Relaxed crystal structures

Zr5Sb3As (P63/mcm), relaxed in r2SCAN:
{"group": "P6_3/mcm", "cell": {"a": 8.619, "c": 5.967}, "sites": [["Zr", "4d", "1/3", "2/3", 0], ["Zr", "6g", 0.262, 0, 0.25], ["Sb", "6g", 0.6041, 0, 0.25], ["As", "2b", 0, 0, 0]]}

Zr5Ge3B (C2/m), relaxed in r2SCAN:
{"group": "C2/m", "cell": {"a": 7.1, "b": 13.408, "c": 7.05, "beta": 93.72}, "sites": [["Zr", "2a", 0, 0, 0], ["Zr", "2d", 0, 0.5, 0.5], ["Zr", "8j", 0.6932, 0.132, 0.1881], ["Zr", "8j", 0.8431, 0.1275, 0.6581], ["Ge", "4g", 0, 0.2083, 0], ["Ge", "4h", 0, 0.2923, 0.5], ["Ge", "4i", 0.6241, 0, 0.8744], ["B", "4i", 0.9003, 0, 0.399]]}

Zr5Ge3B (P-1), relaxed in r2SCAN:
{"group": "P-1", "cell": {"a": 6.899, "b": 7.135, "c": 7.143, "alpha": 91.15, "beta": 69.63, "gamma": 91.85}, "sites": [["Zr", "1a", 0, 0, 0], ["Zr", "1e", 0.5, 0.5, 0], ["Zr", "2i", 0.5826, 0.1926, 0.29], ["Zr", "2i", 0.2214, 0.8052, 0.2382], ["Zr", "2i", 0.7578, 0.6686, 0.2411], ["Zr", "2i", 0.0568, 0.3401, 0.2915], ["Ge", "2i", 0.8331, 0.9743, 0.4292], ["Ge", "2i", 0.3441, 0.5342, 0.4216], ["Ge", "2i", 0.63, 0.871, -0.0142], ["B", "2i", 0.8951, 0.4053, 0.0011]]}
